Relaxed structures from a DFT study of Ti(CH3NCH2)(N(CH3)2) adsorbed on N/Ti-terminated TiN(100)

They can include metastable forms and reference structures, such as a clean host or a free molecule. Learned potentials proposed many of the starting structures, and made any amorphous part.

A slab (C4H11N50Ti49, net moment 1 μB), relaxed in rev-vdW-DF2 with the first 48 atoms held:
114
Lattice="10.7848 0 0 -4.148 9.9552 0 0 0 25" pbc="T T F"
N 0.01 0 6
Ti 2.084 0.415 6
N 4.158 0.83 6
Ti 6.232 1.244 6
N 8.306 1.659 6
Ti -0.405 2.074 6
N 1.669 2.489 6
Ti 3.743 2.904 6
N 5.817 3.318 6
Ti 7.891 3.733 6
N -0.82 4.148 6
Ti 1.254 4.563 6
N 3.328 4.978 6
Ti 5.402 5.392 6
N 7.476 5.807 6
Ti -1.234 6.222 6
N 0.84 6.637 6
Ti 2.914 7.052 6
N 4.988 7.466 6
Ti 7.062 7.881 6
N -1.649 8.296 6
Ti 0.425 8.711 6
N 2.499 9.126 6
Ti 4.573 9.54 6
Ti 0.01 0 8.115
N 2.084 0.415 8.115
Ti 4.158 0.83 8.115
N 6.232 1.244 8.115
Ti 8.306 1.659 8.115
N -0.405 2.074 8.115
Ti 1.669 2.489 8.115
N 3.743 2.904 8.115
Ti 5.817 3.318 8.115
N 7.891 3.733 8.115
Ti -0.82 4.148 8.115
N 1.254 4.563 8.115
Ti 3.328 4.978 8.115
N 5.402 5.392 8.115
Ti 7.476 5.807 8.115
N -1.234 6.222 8.115
Ti 0.84 6.637 8.115
N 2.914 7.052 8.115
Ti 4.988 7.466 8.115
N 7.062 7.881 8.115
Ti -1.649 8.296 8.115
N 0.425 8.711 8.115
Ti 2.499 9.126 8.115
N 4.573 9.54 8.115
N 0.014 0.002 10.242
Ti 2.114 0.424 10.228
N 8.302 1.657 10.249
Ti -0.427 2.068 10.232
N 1.668 2.486 10.241
Ti 3.758 2.878 10.224
Ti 7.89 3.71 10.225
N -0.819 4.147 10.236
Ti 1.256 4.554 10.211
N 3.327 4.972 10.238
Ti 5.402 5.389 10.214
N 7.477 5.806 10.237
Ti -1.235 6.22 10.212
N 0.838 6.637 10.237
Ti 2.914 7.058 10.216
N 4.988 7.472 10.238
Ti 7.058 7.885 10.21
N -1.649 8.296 10.241
Ti 0.428 8.74 10.223
N 2.498 9.126 10.245
Ti 4.553 9.562 10.233
N 4.161 0.831 10.254
Ti 6.23 1.237 10.321
N 5.818 3.316 10.251
Ti 1.657 2.498 12.23
Ti -0.814 4.163 12.228
Ti 3.312 4.982 12.227
Ti 7.489 5.822 12.224
Ti 0.825 6.617 12.224
Ti 5.003 7.459 12.227
Ti -1.65 8.283 12.232
Ti -4.123 9.94 12.229
Ti 5.797 3.409 12.265
N 0.416 8.683 12.341
Ti 2.503 9.032 12.274
N 2.069 0.407 12.384
Ti 4.099 0.818 12.399
N 6.241 1.242 12.393
Ti 8.387 1.681 12.355
N -0.383 2.079 12.393
N 3.736 2.919 12.367
N 7.893 3.753 12.359
N 1.255 4.562 12.382
N 5.402 5.401 12.389
N -1.236 6.221 12.386
N 2.912 7.037 12.389
N 7.062 7.88 12.381
N 4.589 9.524 12.372
Ti 6.319 1.082 14.32
N 4.312 0.839 14.571
N 8.203 1.765 14.673
H 8.405 3.85 14.824
H 3.224 2.616 14.906
H 0.549 8.681 14.897
H 9.567 0.137 15.049
H -0.855 2.94 15.1
C 0.808 9.692 15.24
H 3.713 9.667 15.151
C 3.349 1.613 15.345
C 8.831 2.938 15.266
C 8.587 0.541 15.373
H 2.361 1.109 15.363
H 0.772 9.775 16.343
H 3.677 1.731 16.395
H 8.666 2.974 16.361
H 8.605 0.679 16.471

A slab (C4H11N50Ti49, net moment 0.5 μB), relaxed in rev-vdW-DF2 with the first 48 atoms held:
114
Lattice="10.7848 0 0 -4.148 9.9552 0 0 0 25" pbc="T T F"
N 0.01 0 6
Ti 2.084 0.415 6
N 4.158 0.83 6
Ti 6.232 1.244 6
N 8.306 1.659 6
Ti -0.405 2.074 6
N 1.669 2.489 6
Ti 3.743 2.904 6
N 5.817 3.318 6
Ti 7.891 3.733 6
N -0.82 4.148 6
Ti 1.254 4.563 6
N 3.328 4.978 6
Ti 5.402 5.392 6
N 7.476 5.807 6
Ti -1.234 6.222 6
N 0.84 6.637 6
Ti 2.914 7.052 6
N 4.988 7.466 6
Ti 7.062 7.881 6
N -1.649 8.296 6
Ti 0.425 8.711 6
N 2.499 9.126 6
Ti 4.573 9.54 6
Ti 0.01 0 8.115
N 2.084 0.415 8.115
Ti 4.158 0.83 8.115
N 6.232 1.244 8.115
Ti 8.306 1.659 8.115
N -0.405 2.074 8.115
Ti 1.669 2.489 8.115
N 3.743 2.904 8.115
Ti 5.817 3.318 8.115
N 7.891 3.733 8.115
Ti -0.82 4.148 8.115
N 1.254 4.563 8.115
Ti 3.328 4.978 8.115
N 5.402 5.392 8.115
Ti 7.476 5.807 8.115
N -1.234 6.222 8.115
Ti 0.84 6.637 8.115
N 2.914 7.052 8.115
Ti 4.988 7.466 8.115
N 7.062 7.881 8.115
Ti -1.649 8.296 8.115
N 0.425 8.711 8.115
Ti 2.499 9.126 8.115
N 4.573 9.54 8.115
Ti 2.078 0.415 10.214
N 4.16 0.83 10.239
Ti 6.252 1.26 10.229
N 8.306 1.666 10.246
Ti -0.432 2.085 10.229
N 1.665 2.487 10.238
Ti 3.749 2.907 10.216
Ti 1.248 4.561 10.216
N 3.332 4.982 10.24
Ti 5.431 5.385 10.226
Ti -1.258 6.209 10.224
N 0.837 6.638 10.24
Ti 2.92 7.052 10.213
N 4.989 7.469 10.241
Ti 7.065 7.855 10.223
N -1.65 8.296 10.239
Ti 0.426 8.711 10.213
N 2.499 9.127 10.239
Ti 4.57 9.564 10.23
N -4.139 9.953 10.241
N 5.818 3.319 10.252
Ti 7.889 3.739 10.314
N -0.822 4.149 10.252
N 7.476 5.802 10.257
Ti 4.149 0.814 12.226
Ti 1.678 2.479 12.227
Ti 3.316 4.991 12.23
Ti 0.848 6.656 12.23
Ti 4.976 7.472 12.231
Ti -1.64 8.298 12.232
Ti 2.488 9.119 12.232
Ti -4.122 9.95 12.23
Ti 5.734 3.31 12.286
Ti -0.742 4.177 12.283
N 2.083 0.415 12.382
N 6.214 1.23 12.357
Ti 8.323 1.586 12.35
N -0.385 2.069 12.356
N 3.733 2.9 12.388
N 7.89 3.738 12.388
N 1.262 4.567 12.389
N 5.376 5.397 12.358
Ti 7.464 5.859 12.397
N -1.211 6.239 12.357
N 2.912 7.052 12.38
N 7.062 7.893 12.369
N 0.425 8.713 12.385
N 4.577 9.52 12.385
Ti 7.884 3.679 14.365
N 8.305 1.68 14.648
C 7.445 5.96 14.734
H 6.438 6.428 14.81
H -2.572 6.759 14.835
H 6.261 1.172 14.907
H -0.396 1.989 14.901
H 9.873 0.272 14.994
H 3.243 9.737 14.992
C 7.254 0.856 15.254
C 9.592 1.319 15.252
N 7.622 4.93 15.728
H 7.28 0.922 16.358
H 9.545 1.374 16.356
C 7.532 5.297 17.116
H 6.54 5.732 17.348
H -2.493 6.061 17.375
H 7.687 4.419 17.761

A slab (C4H11N50Ti49, net moment 0.7 μB), relaxed in rev-vdW-DF2 with the first 48 atoms held:
114
Lattice="10.7848 0 0 -4.148 9.9552 0 0 0 25" pbc="T T F"
N 0.01 0 6
Ti 2.084 0.415 6
N 4.158 0.83 6
Ti 6.232 1.244 6
N 8.306 1.659 6
Ti -0.405 2.074 6
N 1.669 2.489 6
Ti 3.743 2.904 6
N 5.817 3.318 6
Ti 7.891 3.733 6
N -0.82 4.148 6
Ti 1.254 4.563 6
N 3.328 4.978 6
Ti 5.402 5.392 6
N 7.476 5.807 6
Ti -1.234 6.222 6
N 0.84 6.637 6
Ti 2.914 7.052 6
N 4.988 7.466 6
Ti 7.062 7.881 6
N -1.649 8.296 6
Ti 0.425 8.711 6
N 2.499 9.126 6
Ti 4.573 9.54 6
Ti 0.01 0 8.115
N 2.084 0.415 8.115
Ti 4.158 0.83 8.115
N 6.232 1.244 8.115
Ti 8.306 1.659 8.115
N -0.405 2.074 8.115
Ti 1.669 2.489 8.115
N 3.743 2.904 8.115
Ti 5.817 3.318 8.115
N 7.891 3.733 8.115
Ti -0.82 4.148 8.115
N 1.254 4.563 8.115
Ti 3.328 4.978 8.115
N 5.402 5.392 8.115
Ti 7.476 5.807 8.115
N -1.234 6.222 8.115
Ti 0.84 6.637 8.115
N 2.914 7.052 8.115
Ti 4.988 7.466 8.115
N 7.062 7.881 8.115
Ti -1.649 8.296 8.115
N 0.425 8.711 8.115
Ti 2.499 9.126 8.115
N 4.573 9.54 8.115
Ti 2.062 0.395 10.214
N 4.156 0.83 10.233
Ti 6.24 1.243 10.208
N 8.308 1.659 10.241
Ti -0.404 2.041 10.23
N 1.668 2.489 10.237
Ti 3.743 2.908 10.21
N 5.818 3.318 10.238
Ti 7.89 3.754 10.229
N -0.82 4.144 10.24
Ti 1.247 4.569 10.209
N 3.329 4.979 10.239
Ti 5.423 5.408 10.234
N 7.477 5.807 10.243
Ti -1.263 6.238 10.239
N 0.832 6.636 10.24
Ti 2.916 7.054 10.211
N 4.987 7.469 10.242
Ti 0.408 8.704 10.225
N 2.499 9.128 10.239
Ti 4.602 9.532 10.225
Ti 7.06 7.881 10.322
N -1.655 8.295 10.266
N -4.137 9.95 10.262
Ti 4.168 0.853 12.215
Ti 8.293 1.656 12.231
Ti 1.683 2.502 12.222
Ti 5.8 3.305 12.228
Ti -0.797 4.129 12.227
Ti 3.317 4.962 12.228
Ti 0.842 6.626 12.229
Ti 2.475 9.139 12.229
N 2.101 0.445 12.298
Ti 7.504 5.705 12.347
Ti 4.885 7.461 12.274
Ti -1.584 8.331 12.329
Ti 0.013 0.065 12.4
N 6.229 1.244 12.379
N -0.402 2.084 12.4
N 3.742 2.905 12.385
N 7.894 3.699 12.385
N 1.255 4.564 12.383
N 5.384 5.374 12.373
N -1.217 6.21 12.367
N 2.894 7.049 12.387
N 7.046 7.857 12.369
N 0.427 8.72 12.396
N 4.549 9.55 12.375
Ti 6.937 7.72 14.263
H -1.559 9.767 14.48
N -3.738 9.72 14.57
N 7.53 5.822 14.666
H -1.182 5.554 14.828
C -2.417 9.175 14.834
H 8.642 4.071 15.149
H 5.835 4.547 15.076
H 5.481 6.259 15.091
C -2.108 5.173 15.281
H 9.518 0.749 15.378
C 6.291 5.517 15.366
H 0.264 1.666 15.513
C -0.183 0.652 15.56
H -2.258 8.913 15.906
H -2.067 5.374 16.37
H 6.415 5.537 16.466
H -0.035 0.271 16.589
